Relaxed point defects in ZnGeGa2N4 (Pmn21)

Each is one defect in a periodic cell, named by the atoms that it adds and removes. Nearby atoms may have rearranged, and its site needn't be the most stable one. Unless it was free, the lattice is the bulk crystal's, which may come from another functional.

N in place of one Ga atom (Ga15Ge8N33Zn8, charge -1, atomic moments summing to 0.7 μB), loosely relaxed in r2SCAN:
64
Lattice="6.3952 5.4794 -5.1858 6.3952 -5.4794 -5.1858 -6.3952 5.4794 -5.1858" pbc="T T T"
N 6.395 4.652 -13.534
Ga 4.81 3.662 -12.958
Ga 7.994 3.681 -12.969
Zn 3.206 6.385 -12.955
N 6.441 1.022 -11.086
N 1.5 3.459 -11.119
N 3.33 0.766 -11.021
N 4.662 3.611 -11.016
N 8.073 3.675 -11.014
N 1.694 9.132 -11.008
N 9.659 0.88 -10.924
N 3.11 6.218 -10.922
N 1.165 2.194 -10.503
Ga 4.767 1.769 -10.389
Ga 8.032 1.839 -10.378
Ge 3.11 4.41 -10.378
Ga 1.593 7.305 -10.36
Zn 0.091 10.194 -10.377
Zn 6.354 4.529 -10.321
N 3.201 -1.018 -8.518
N 9.601 -0.996 -8.469
N 3.165 4.44 -8.512
N -1.492 1.824 -8.427
N 7.924 1.837 -8.429
N 4.916 1.854 -8.434
N -1.482 7.332 -8.434
N 1.524 7.315 -8.415
N 6.374 -0.833 -8.344
N -0.009 4.646 -8.347
N 6.398 4.663 -8.263
Ga 7.967 -1.872 -7.919
Ga 4.784 -1.815 -7.782
Zn 3.242 0.887 -7.839
Ge 6.408 0.949 -7.788
Ga -1.597 3.65 -7.759
Ga 4.791 3.672 -7.769
Ga 8.001 3.665 -7.762
Ge 0.005 6.431 -7.765
Zn 3.199 6.361 -7.781
Ge -0.011 0.93 -7.696
N 1.557 1.811 -7.723
Ga 1.569 3.668 -7.739
N 6.584 -4.127 -5.948
N 6.404 1.024 -5.914
N 4.685 -1.805 -5.839
N -0.121 0.9 -5.818
N -1.689 3.553 -5.823
N 4.758 3.726 -5.815
N 1.696 3.77 -5.779
N 3.288 0.843 -5.733
Ga 1.6 1.819 -5.482
Ga 4.829 -3.597 -5.172
Ge 3.195 -0.907 -5.171
Zn 6.328 -0.857 -5.192
Ga -1.67 1.74 -5.151
Ga 4.815 1.862 -5.181
Ge -3.167 4.564 -5.215
Zn -0.036 4.582 -5.197
Ge 3.221 4.583 -5.157
N 1.558 1.824 -3.425
N 3.2 -1.029 -3.31
N -1.52 1.826 -3.212
Ge 0.083 1.017 -2.677
Zn 3.193 0.915 -2.601

N in place of one Ga atom (Ga15Ge8N33Zn8, charge -3, atomic moments summing to 0.7 μB), loosely relaxed in r2SCAN:
64
Lattice="6.3952 5.4794 -5.1858 6.3952 -5.4794 -5.1858 -6.3952 5.4794 -5.1858" pbc="T T T"
N 6.401 4.614 -13.542
Ga 4.815 3.655 -12.983
Ga 7.991 3.652 -12.977
N 1.964 3.65 -11.147
N 3.303 0.784 -10.984
N 6.421 1.031 -11.045
N 4.828 3.621 -11.043
N 8.068 3.636 -11.031
N 1.706 9.084 -11.001
N 9.608 0.864 -10.903
N 3.215 6.338 -10.944
Ga 4.753 1.786 -10.378
Ga 8.022 1.815 -10.359
Ge 3.375 4.561 -10.395
Ga 1.615 7.265 -10.353
Zn 0.042 10.103 -10.396
Zn 6.436 4.55 -10.334
N 1.084 3.343 -10.148
N 3.199 -1.049 -8.516
N 9.608 -1.012 -8.506
N 3.267 4.482 -8.538
N -1.485 1.829 -8.44
N 4.912 1.813 -8.42
N 7.919 1.805 -8.409
N -1.515 7.32 -8.415
N 1.505 7.283 -8.408
N 6.389 -0.873 -8.326
N 6.409 4.589 -8.335
N -0.114 4.695 -8.256
Ga 1.549 3.588 -8.162
Ga 8.003 -1.901 -7.851
Ga 4.789 -1.85 -7.785
Zn 3.252 0.844 -7.819
Ge 6.409 0.907 -7.774
Zn 9.621 0.89 -7.801
N 1.572 1.754 -7.782
Ga 4.814 3.641 -7.756
Ge -0.005 0.907 -7.738
Ga -1.626 3.641 -7.736
Ga 7.98 3.635 -7.748
Ge -0.026 6.437 -7.716
Zn 3.207 6.354 -7.742
N 6.311 -4.574 -5.978
N 4.604 -1.852 -5.863
N 6.398 1.003 -5.897
N 1.686 3.745 -5.895
N -0.107 0.916 -5.85
N -1.676 3.608 -5.808
N 4.705 3.626 -5.824
N 3.256 0.804 -5.717
Ga 1.587 1.846 -5.501
Ga 4.899 -3.66 -5.216
Ge 3.155 -0.949 -5.165
Ga 4.782 1.822 -5.162
Ge 3.185 4.546 -5.208
Ge -3.185 4.572 -5.208
Zn 0.016 4.571 -5.223
Zn 6.095 -0.809 -5.091
Ga -1.607 1.818 -5.148
N 1.487 1.798 -3.386
N 3.168 -1.045 -3.298
N -1.531 1.816 -3.233
Ge 0.013 0.924 -2.586
Zn 3.128 0.92 -2.566

N in place of one Ga atom (Ga15Ge8N33Zn8, charge +3, atomic moments summing to 0.7 μB), loosely relaxed in r2SCAN:
64
Lattice="6.3952 5.4794 -5.1858 6.3952 -5.4794 -5.1858 -6.3952 5.4794 -5.1858" pbc="T T T"
N 6.39 4.633 -13.536
Ga 4.784 3.656 -12.962
Ga 7.982 3.661 -12.943
N 6.43 0.983 -11.081
N 3.436 0.724 -11.036
N 4.695 3.641 -11.009
N 8.06 3.666 -11.002
N 1.691 9.128 -11.018
N 9.614 0.836 -10.928
N 1.55 3.316 -10.895
N 3.16 6.236 -10.907
Ga 4.861 1.83 -10.35
Ga 8.008 1.831 -10.365
Zn 6.398 4.609 -10.359
N 1.075 2.189 -10.267
Ge 3.22 4.477 -10.293
Ga 1.605 7.295 -10.348
Zn 0.056 10.039 -10.345
N 1.266 2.018 -8.944
N 3.18 -0.99 -8.493
N 9.557 -1.027 -8.464
N 3.215 4.464 -8.459
N -1.575 1.845 -8.415
N 7.918 1.846 -8.424
N 4.918 1.866 -8.416
N -1.496 7.32 -8.422
N 1.531 7.318 -8.41
N 6.403 -0.848 -8.308
N -0.023 4.651 -8.345
N 6.411 4.694 -8.259
Ge -0.088 0.917 -7.861
Ga 7.958 -1.872 -7.813
Ga 4.797 -1.82 -7.787
Zn 3.389 0.822 -7.763
Ge 6.431 0.947 -7.774
Zn 9.55 0.876 -7.755
Ga -1.613 3.676 -7.755
Ga 1.585 3.749 -7.809
Ga 8.01 3.669 -7.776
Ge 0.013 6.441 -7.766
Zn 3.21 6.393 -7.776
Ga 4.828 3.685 -7.732
N 0.035 1.026 -5.998
N 6.409 1.012 -5.903
N 1.7 3.636 -5.885
N 4.68 -1.816 -5.845
N 3.211 0.869 -5.782
N -1.672 3.599 -5.814
N 4.746 3.701 -5.796
N 6.615 -4.166 -5.741
Ge 3.169 -0.915 -5.179
Zn 6.245 -0.806 -5.152
Ga -1.594 1.765 -5.195
Ga 1.619 1.825 -5.235
Ga 4.81 1.853 -5.174
Ge -3.184 4.478 -5.171
Ge 3.194 4.535 -5.171
Zn 0.012 4.557 -5.186
Ga 4.693 -3.593 -5.137
N 3.201 -0.989 -3.315
N 1.563 1.823 -3.29
N -1.477 1.826 -3.217
Zn 3.211 0.913 -2.61
Ge 0.074 1.008 -2.6

N in place of one Ge atom (Ga16Ge7N33Zn8, charge +1), loosely relaxed in r2SCAN:
64
Lattice="6.3952 5.4794 -5.1858 6.3952 -5.4794 -5.1858 -6.3952 5.4794 -5.1858" pbc="T T T"
N 6.384 4.994 -13.439
Ga 4.786 3.769 -12.937
Ga 7.982 3.771 -12.938
Zn 3.212 6.348 -12.949
N 6.385 1.014 -11.07
N 1.663 3.594 -10.996
N 4.691 3.67 -11.006
N 8.078 3.669 -11.007
N 1.658 9.151 -11.001
N 3.17 0.853 -10.903
N 9.601 0.853 -10.904
N 3.157 6.306 -10.919
Ga 4.777 1.832 -10.363
Ga 7.993 1.831 -10.363
Ge 3.157 4.52 -10.355
Zn 6.385 4.603 -10.44
Ga 1.581 7.319 -10.356
Ga 1.535 1.764 -10.341
Zn -0.012 10.11 -10.349
N 3.21 -1.009 -8.497
N 9.559 -1.009 -8.498
N 3.131 4.412 -8.479
N 4.853 1.82 -8.41
N 7.917 1.821 -8.411
N 6.384 4.622 -8.39
N -1.502 7.398 -8.401
N 1.481 7.399 -8.402
N 6.385 -0.861 -8.313
N -1.256 1.671 -8.31
N 1.237 1.676 -8.313
N -0.01 4.673 -8.339
Ga 4.797 -1.865 -7.781
Ga 7.973 -1.865 -7.782
Zn 3.164 0.868 -7.761
Ge 6.386 0.931 -7.763
N -0.015 0.971 -7.798
Ga -1.53 3.627 -7.754
Ga 1.509 3.627 -7.754
Ga 4.786 3.656 -7.776
Ga 7.98 3.657 -7.776
Zn 3.175 6.388 -7.789
Ge -0.01 6.462 -7.757
N -0.012 1.015 -6.233
N 6.385 -4.488 -5.963
N 6.385 1.01 -5.89
N 4.713 -1.885 -5.809
N -1.692 3.645 -5.831
N 1.671 3.644 -5.831
N 4.714 3.671 -5.816
N 3.217 0.825 -5.731
Ga -1.618 1.795 -5.288
Ga 1.595 1.793 -5.289
Ga 4.839 -3.716 -5.156
Ge 3.216 -0.962 -5.169
Zn 6.386 -0.899 -5.196
Ga 4.793 1.84 -5.169
Ge -3.203 4.537 -5.183
Ge 3.181 4.537 -5.184
Zn -0.01 4.585 -5.164
N 3.242 -1.069 -3.293
N -1.513 1.792 -3.322
N 1.491 1.791 -3.321
Ge -0.012 0.917 -2.641
Zn 3.199 0.906 -2.601

N in place of one Ge atom (Ga16Ge7N33Zn8, charge -1), loosely relaxed in r2SCAN:
64
Lattice="6.3952 5.4794 -5.1858 6.3952 -5.4794 -5.1858 -6.3952 5.4794 -5.1858" pbc="T T T"
N 6.243 4.877 -13.364
Ga 4.732 3.689 -12.926
Ga 7.92 3.817 -12.94
Zn 3.195 6.336 -12.942
N 6.397 1.015 -11.078
N 1.669 3.664 -11.089
N 3.227 0.803 -11.01
N 4.656 3.632 -10.987
N 8.071 3.669 -11.001
N 1.653 9.151 -10.989
N 9.623 0.863 -10.887
N 3.132 6.325 -10.914
Ga 1.665 1.839 -10.351
Ga 4.763 1.803 -10.351
Ga 8.004 1.831 -10.365
Zn 6.348 4.571 -10.402
Ge 3.15 4.54 -10.345
Ga 1.571 7.323 -10.339
Zn -0.008 10.139 -10.285
N 1.9 2.026 -8.559
N 3.195 -1.014 -8.5
N 9.542 -1.027 -8.516
N 3.236 4.625 -8.474
N 4.946 1.847 -8.421
N 7.939 1.82 -8.413
N 6.412 4.628 -8.356
N -1.52 7.343 -8.428
N 1.459 7.423 -8.392
N 6.37 -0.845 -8.338
N 0.014 4.655 -8.337
N -1.368 1.587 -8.245
Ga 7.958 -1.866 -7.837
Ga 4.792 -1.839 -7.768
Zn 3.222 0.91 -7.796
Ge 6.418 0.939 -7.768
Ga -1.496 3.553 -7.753
Ga 7.996 3.65 -7.762
Ga 1.644 3.671 -7.828
Ga 4.786 3.678 -7.792
Ge -0.018 6.442 -7.764
Zn 3.192 6.489 -7.76
N -0.211 0.809 -7.676
N -0.133 0.915 -6.181
N 6.445 -4.461 -5.924
N 6.384 1.008 -5.891
N 1.672 3.652 -5.863
N 4.719 -1.895 -5.797
N -1.685 3.617 -5.824
N 4.721 3.672 -5.822
N 3.209 0.808 -5.743
Ga 1.535 1.767 -5.393
Ge 3.217 -0.973 -5.168
Zn 6.403 -0.912 -5.194
Ga -1.637 1.771 -5.238
Ga 4.778 1.832 -5.192
Ge -3.193 4.535 -5.194
Ge 3.18 4.532 -5.195
Zn -0.006 4.576 -5.192
Ga 4.88 -3.729 -5.086
N 1.487 1.783 -3.372
N 3.263 -1.115 -3.298
N -1.483 1.836 -3.283
Zn 3.192 0.864 -2.661
Ge 0.007 0.93 -2.611

N in place of one Ge atom (Ga16Ge7N33Zn8, charge -3), loosely relaxed in r2SCAN:
64
Lattice="6.3952 5.4794 -5.1858 6.3952 -5.4794 -5.1858 -6.3952 5.4794 -5.1858" pbc="T T T"
N 6.234 4.866 -13.658
Ga 7.833 3.838 -12.962
Ga 4.791 3.726 -12.931
Zn 3.287 6.347 -12.937
N 6.354 1.016 -11.063
N 3.176 0.787 -10.975
N 4.639 3.62 -10.979
N 8.07 3.647 -11.011
N 1.637 3.661 -11.036
N 1.675 9.113 -11.01
N 9.554 0.841 -10.924
N 3.161 6.316 -10.907
Ga 7.973 1.822 -10.364
Zn -0.008 4.57 -10.354
Zn 6.347 4.57 -10.378
Ga 1.549 1.785 -10.287
Ga 4.697 1.801 -10.317
Ge 3.138 4.523 -10.311
Ga 1.595 7.304 -10.334
N 2.214 2.188 -8.641
N 3.157 -1.015 -8.494
N 9.55 -1.026 -8.497
N -1.369 1.582 -8.492
N -0.088 0.848 -8.355
N 4.974 1.818 -8.4
N 7.976 1.8 -8.408
N 3.24 4.692 -8.447
N -1.523 7.335 -8.417
N 1.437 7.414 -8.394
N 6.387 -0.842 -8.328
N 0.007 4.63 -8.311
N 6.406 4.584 -8.292
Ga 7.977 -1.85 -7.766
Ga 4.777 -1.794 -7.761
Ge 6.449 0.935 -7.757
Ga -1.503 3.463 -7.771
Ga 8.01 3.635 -7.767
Ga 1.661 3.687 -7.778
Ga 4.747 3.655 -7.806
Ge -0.03 6.43 -7.75
Zn 3.164 6.531 -7.758
Zn 3.208 0.882 -7.736
N 6.391 -4.472 -5.991
N 6.392 1.012 -5.878
N 4.657 3.632 -5.854
N 4.705 -1.839 -5.818
N -1.69 3.612 -5.826
N 1.661 3.653 -5.822
N 3.204 0.818 -5.707
N -0.026 0.944 -5.623
Zn 6.358 4.593 -5.275
Ga 4.804 -3.708 -5.225
Ge 3.194 -0.966 -5.161
Ga -1.585 1.769 -5.171
Ga 1.542 1.785 -5.225
Ga 4.777 1.825 -5.176
Ge -3.2 4.519 -5.192
Ge 3.166 4.534 -5.178
Zn -0.022 4.565 -5.188
N 3.27 -1.109 -3.291
N 1.559 1.816 -3.23
N -1.528 1.888 -3.199
Ge 0.004 0.939 -2.676
Zn 3.212 0.855 -2.603

N in place of one Ge atom (Ga16Ge7N33Zn8, charge -5), loosely relaxed in r2SCAN:
64
Lattice="6.3952 5.4794 -5.1858 6.3952 -5.4794 -5.1858 -6.3952 5.4794 -5.1858" pbc="T T T"
N 6.436 4.103 -13.845
Ga 7.978 3.631 -13.026
Ga 5.025 4.614 -12.826
N 6.396 1.003 -11.096
N 8.119 3.612 -11.063
N 1.69 3.672 -11.005
N 4.707 3.724 -11.027
N 1.763 9.094 -11.046
N 3.214 0.807 -10.932
N 9.609 0.831 -10.937
N 3.078 6.32 -10.903
Ga 4.773 1.861 -10.452
Ga 1.569 1.791 -10.358
Ga 8.018 1.793 -10.41
Zn 0.01 4.591 -10.366
Zn 6.446 4.443 -10.302
Ge 3.179 4.563 -10.329
Ga 1.566 7.319 -10.306
N 3.231 -1.029 -8.502
N 9.599 -0.907 -8.504
N 4.847 1.801 -8.48
N 7.802 1.845 -8.481
N 1.605 1.87 -8.511
N 3.215 4.484 -8.47
N -1.742 1.887 -8.435
N -1.546 7.121 -8.431
N 1.565 7.203 -8.384
N 6.41 -0.85 -8.322
N 0.031 4.608 -8.336
N 6.38 4.519 -8.227
Ga 4.809 -1.858 -7.773
Zn 3.093 0.897 -7.826
Ge 6.334 0.941 -7.794
Zn 9.408 0.967 -7.757
Ga 1.591 3.562 -7.811
Ga 4.766 3.607 -7.771
Ga 7.99 3.636 -7.77
Ga -1.597 3.686 -7.836
Ge -0.018 6.416 -7.801
Zn 3.255 6.367 -7.779
Ga 8.074 -1.779 -7.739
Zn -3.18 6.372 -7.748
N -1.063 1.071 -7.377
N 6.412 -4.452 -6.075
N 6.376 1.031 -5.922
N 4.66 3.619 -5.853
N -1.644 3.652 -5.885
N 4.721 -1.833 -5.813
N 3.236 0.839 -5.78
N 1.684 3.646 -5.835
Ga -1.497 1.691 -5.543
Zn 6.42 4.657 -5.288
Ga 4.877 -3.712 -5.175
Ge 3.201 -0.932 -5.206
Ge -3.147 4.508 -5.186
Ge 3.201 4.536 -5.173
Zn 0.006 4.559 -5.19
Ga 1.681 1.824 -5.143
Ga 4.807 1.848 -5.096
N 0.113 0.872 -4.978
N 3.146 -1.011 -3.344
N -1.598 1.88 -3.268
N 1.655 1.926 -3.162
Ge 0.008 0.968 -2.96

N in place of one Ge atom (Ga16Ge7N33Zn8, charge -2, atomic moments summing to 0.8 μB), loosely relaxed in r2SCAN:
64
Lattice="6.3952 5.4794 -5.1858 6.3952 -5.4794 -5.1858 -6.3952 5.4794 -5.1858" pbc="T T T"
N 6.201 4.826 -13.575
Ga 7.875 3.831 -12.972
Ga 4.732 3.687 -12.948
Zn 3.221 6.34 -12.939
N 6.382 1.011 -11.076
N 1.672 3.694 -11.056
N 3.224 0.801 -10.991
N 4.669 3.631 -11.003
N 8.07 3.657 -11.028
N 1.675 9.134 -11.001
N 9.578 0.849 -10.921
N 3.175 6.341 -10.909
Ga 1.642 1.839 -10.368
Ga 7.989 1.83 -10.375
Zn 0.004 4.577 -10.366
Zn 6.366 4.585 -10.361
Ga 4.753 1.807 -10.346
Ge 3.173 4.553 -10.342
Ga 1.595 7.316 -10.344
N 1.954 2.054 -8.592
N 3.173 -1.007 -8.504
N 9.536 -1.019 -8.512
N 3.236 4.628 -8.474
N -1.411 1.559 -8.448
N 4.94 1.838 -8.416
N 7.948 1.814 -8.42
N -1.516 7.329 -8.427
N 1.447 7.414 -8.4
N 6.37 -0.838 -8.336
N 0.01 4.634 -8.327
N 6.414 4.604 -8.287
N -0.207 0.784 -8.085
Ga 4.775 -1.804 -7.755
Ga 7.964 -1.839 -7.789
Zn 3.193 0.908 -7.762
Ge 6.422 0.945 -7.771
Ga -1.495 3.482 -7.775
Ga 8.007 3.642 -7.763
Ga 1.645 3.656 -7.799
Ga 4.776 3.671 -7.792
Ge -0.02 6.426 -7.762
Zn 3.167 6.487 -7.764
N 6.432 -4.458 -5.948
N 6.396 1.018 -5.894
N 4.711 -1.848 -5.805
N -1.687 3.609 -5.836
N 4.681 3.648 -5.84
N 1.672 3.653 -5.838
N 3.211 0.823 -5.718
N -0.024 0.952 -5.651
Ga 4.826 -3.711 -5.213
Ge 3.196 -0.959 -5.171
Ga -1.573 1.781 -5.152
Ga 1.549 1.787 -5.232
Ga 4.782 1.826 -5.188
Ge -3.187 4.53 -5.198
Ge 3.169 4.537 -5.192
Zn -0.014 4.562 -5.198
Zn 6.371 4.617 -5.232
N 3.268 -1.122 -3.302
N 1.558 1.818 -3.23
N -1.523 1.87 -3.183
Zn 3.222 0.845 -2.626
Ge 0.016 0.945 -2.643

N in place of one Ge atom (Ga16Ge7N33Zn8, charge -4, atomic moments summing to 0.7 μB), loosely relaxed in r2SCAN:
64
Lattice="6.3952 5.4794 -5.1858 6.3952 -5.4794 -5.1858 -6.3952 5.4794 -5.1858" pbc="T T T"
N 6.414 4.475 -13.622
Ga 4.86 3.731 -12.995
Ga 7.959 3.724 -13
N 4.837 6.752 -12.747
N 6.414 1.028 -11.063
N 1.67 3.639 -10.997
N 4.671 3.619 -11.027
N 8.132 3.614 -11.033
N 1.74 9.101 -11.019
N 3.205 0.818 -10.925
N 9.617 0.817 -10.908
N 3.087 6.259 -10.847
Ga 4.77 1.805 -10.363
Ga 8.046 1.807 -10.366
Zn 6.403 4.464 -10.424
Zn 0.015 4.587 -10.369
Zn 0.012 10.138 -10.364
Ga 1.536 1.768 -10.327
Ge 3.177 4.504 -10.313
Ga 1.601 7.31 -10.305
N -1.331 2.152 -8.588
N 9.56 -1.111 -8.528
N 3.221 -0.993 -8.499
N 1.633 1.887 -8.477
N 3.239 4.485 -8.45
N 4.903 1.8 -8.426
N 7.927 1.799 -8.421
N -1.51 7.283 -8.399
N 1.564 7.315 -8.378
N 6.412 -0.846 -8.322
N 6.408 4.5 -8.306
N 0.075 4.737 -8.345
Ga 4.793 -1.839 -7.794
Zn 3.128 0.919 -7.801
Ge 6.396 0.936 -7.768
Ga 1.594 3.591 -7.817
Ga 4.808 3.624 -7.758
Ga 8.015 3.638 -7.758
Ga -1.538 3.839 -7.811
Zn 3.244 6.39 -7.788
Ge 0.042 6.484 -7.756
Ga 7.988 -1.863 -7.734
Zn 9.418 0.691 -7.691
Zn -3.186 6.4 -7.738
N 6.413 -4.489 -6.102
N 6.4 1.031 -5.895
N 1.675 3.641 -5.853
N -1.644 3.708 -5.88
N 4.729 -1.8 -5.844
N 3.239 0.84 -5.752
N 4.694 3.621 -5.83
Ga -1.55 1.737 -5.579
Ga 4.885 -3.687 -5.267
Ge 3.21 -0.937 -5.192
Ga 1.643 1.811 -5.183
Ge -3.164 4.526 -5.176
Ge 3.191 4.509 -5.193
Zn 0.021 4.57 -5.177
N 0.048 0.89 -5.103
Ga 4.802 1.822 -5.148
N 3.177 -0.969 -3.321
N -1.597 1.89 -3.282
N 1.623 1.862 -3.204
Ge -0.011 0.932 -2.993

N in place of one Ge atom (Ga16Ge7N33Zn8, charge +2, atomic moments summing to 0.7 μB), loosely relaxed in r2SCAN:
64
Lattice="6.3952 5.4794 -5.1858 6.3952 -5.4794 -5.1858 -6.3952 5.4794 -5.1858" pbc="T T T"
N 6.282 4.984 -13.369
Ga 4.69 3.634 -12.928
Ga 7.982 3.748 -12.902
N 6.398 1.008 -11.083
N 1.687 3.657 -11.063
N 3.216 0.838 -10.973
N 4.693 3.659 -11.013
N 8.075 3.662 -10.989
N 1.647 9.164 -10.979
N 9.601 0.845 -10.899
N 3.157 6.335 -10.938
Ga 1.632 1.831 -10.419
Ga 4.792 1.809 -10.368
Ga 7.992 1.823 -10.365
Zn 6.382 4.539 -10.377
Ge 3.172 4.55 -10.368
Ga 1.566 7.331 -10.349
N 3.184 -0.999 -8.486
N 9.561 -1.003 -8.512
N 1.761 1.969 -8.517
N 3.201 4.528 -8.495
N 4.893 1.846 -8.425
N 7.906 1.835 -8.417
N 6.401 4.635 -8.361
N -1.511 7.34 -8.434
N 1.468 7.398 -8.401
N 6.366 -0.846 -8.327
N -1.252 1.593 -8.254
N -0.009 4.646 -8.341
Ga 4.789 -1.84 -7.76
Ga 7.951 -1.848 -7.816
Zn 3.222 0.899 -7.787
Ge 6.384 0.938 -7.765
Ga 1.592 3.713 -7.787
Ga 4.797 3.676 -7.783
Ga 7.983 3.66 -7.755
Ge -0.013 6.439 -7.764
Zn 3.183 6.439 -7.775
Zn 9.477 0.837 -7.748
Ga -1.534 3.639 -7.713
N -0.441 0.703 -7.589
N -0.155 0.915 -6.246
N 6.429 -4.467 -5.929
N 6.386 1.004 -5.894
N 4.72 -1.898 -5.784
N -1.696 3.646 -5.807
N 1.658 3.635 -5.849
N 4.712 3.665 -5.821
N 3.208 0.801 -5.748
Ga 1.625 1.794 -5.296
Ga 4.839 -3.74 -5.173
Ge 3.22 -0.978 -5.158
Zn 6.402 -0.906 -5.199
Ga -1.665 1.831 -5.213
Ga 4.791 1.826 -5.198
Ge 3.179 4.527 -5.199
Ge -3.211 4.555 -5.178
Zn -0.011 4.589 -5.169
Zn 6.368 4.638 -5.172
N 3.247 -1.098 -3.289
N -1.502 1.822 -3.281
N 1.488 1.794 -3.339
Ge -0.002 0.93 -2.62
Zn 3.193 0.867 -2.635

Zn in place of one N atom (Ga16Ge8N31Zn9, charge +1), loosely relaxed in r2SCAN:
64
Lattice="6.3952 5.4794 -5.1858 6.3952 -5.4794 -5.1858 -6.3952 5.4794 -5.1858" pbc="T T T"
N 6.393 4.622 -13.505
Ga 8.015 3.749 -12.93
Ga 4.77 3.751 -12.929
N 6.393 1.049 -11.099
N 1.688 3.625 -11.012
N 4.686 3.694 -10.987
N 8.101 3.695 -10.988
N 1.694 9.165 -11.019
N 3.209 0.857 -10.931
N 9.578 0.857 -10.932
N 3.167 6.326 -10.891
Ga 4.784 1.853 -10.393
Ga 8.003 1.853 -10.394
Zn 6.394 4.584 -10.358
Zn -0.002 10.06 -10.351
Ga 1.607 1.787 -10.349
Ge 3.17 4.549 -10.332
Ga 1.606 7.356 -10.34
Zn -0.002 4.553 -8.751
N 3.228 -0.983 -8.495
N 9.558 -0.98 -8.494
N 3.133 4.458 -8.456
N -1.574 1.656 -8.413
N 1.572 1.652 -8.412
N 4.862 1.875 -8.449
N 7.924 1.875 -8.45
N -1.576 7.463 -8.41
N 1.568 7.461 -8.411
N 6.393 -0.826 -8.255
N 6.393 4.642 -8.327
Ga 4.759 -1.87 -7.829
Ga 8.028 -1.87 -7.828
Ge -0.002 0.895 -7.757
Ge 6.394 1.038 -7.842
Ga 4.795 3.687 -7.764
Ga 7.99 3.687 -7.765
Zn -3.149 6.387 -7.765
Zn 3.144 6.386 -7.766
Ge -0.005 6.616 -7.834
Zn 3.278 0.859 -7.735
Zn 9.508 0.861 -7.736
Ga -1.713 3.396 -7.661
Ga 1.706 3.396 -7.662
N 6.393 1.117 -5.952
N 6.394 -4.47 -5.877
Zn 6.394 -0.85 -5.906
N -0.001 1.012 -5.891
N 4.704 -1.854 -5.826
N -1.692 3.624 -5.763
N 1.69 3.623 -5.762
N 4.698 3.686 -5.833
N 3.226 0.846 -5.704
Ga 4.785 -3.693 -5.165
Ga 4.785 1.876 -5.154
Ge -3.201 4.568 -5.17
Zn -0.001 4.611 -5.22
Ge 3.198 4.568 -5.17
Ge 3.222 -0.931 -5.145
Ga -1.606 1.776 -5.143
Ga 1.604 1.776 -5.142
N 3.258 -1.022 -3.27
N -1.518 1.787 -3.214
N 1.514 1.787 -3.213
Ge -0.002 0.928 -2.553

Zn in place of one N atom (Ga16Ge8N31Zn9, charge +3), loosely relaxed in r2SCAN:
64
Lattice="6.3952 5.4794 -5.1858 6.3952 -5.4794 -5.1858 -6.3952 5.4794 -5.1858" pbc="T T T"
N 6.415 4.653 -13.511
Zn 3.205 6.399 -12.963
Ga 7.978 3.641 -12.932
Ga 4.797 3.696 -12.943
Ga 1.546 1.857 -11.314
N 6.379 1.01 -11.072
N 1.657 3.719 -11.077
N 8.068 3.642 -10.997
N 4.689 3.664 -11.011
N 1.664 9.141 -10.995
N 9.58 0.851 -10.936
N 3.178 6.33 -10.937
N 3.113 0.917 -10.722
Ga 7.989 1.814 -10.36
Ga 4.822 1.858 -10.366
Ge 3.185 4.558 -10.39
Zn 6.389 4.569 -10.395
Ga 1.59 7.303 -10.36
Zn -0.006 10.065 -10.36
Zn 2.179 1.713 -8.96
N 3.189 -1.028 -8.46
N 9.611 -0.981 -8.506
N 3.155 4.408 -8.507
N -1.474 1.84 -8.42
N 4.846 1.814 -8.402
N 7.905 1.828 -8.415
N 6.36 4.572 -8.372
N -1.505 7.341 -8.383
N 1.493 7.309 -8.42
N 6.336 -0.82 -8.339
N -0.031 4.648 -8.322
Ga 7.966 -1.672 -7.88
Ga 4.805 -1.881 -7.758
Ge 6.412 0.951 -7.751
Ga 4.777 3.639 -7.751
Ga -1.608 3.656 -7.75
Ge -0.005 6.443 -7.75
Zn 3.149 6.385 -7.776
Ge 0.007 0.943 -7.745
Ga 7.963 3.646 -7.748
Ga 1.546 3.825 -7.658
Zn 3.591 0.607 -7.46
N 6.307 -4.519 -5.99
N 0.008 1.034 -5.877
N 6.381 1.012 -5.887
N 4.699 -1.833 -5.815
N -1.719 3.686 -5.818
N 1.671 3.655 -5.762
N 4.703 3.655 -5.823
N 3.205 0.834 -5.593
Ga 4.779 -3.662 -5.182
Zn 6.368 -0.894 -5.174
Ga -1.642 1.842 -5.224
Zn -0.051 4.603 -5.172
Ge 3.218 4.564 -5.18
Ge 3.177 -0.993 -5.127
Ga 1.6 1.826 -5.139
Ga 4.826 1.86 -5.133
Ge -3.234 4.53 -5.15
N 3.177 -1.034 -3.262
N -1.588 1.813 -3.29
N 1.463 1.832 -3.109
Ge -0.147 0.853 -2.684
Zn 3.263 0.863 -2.727
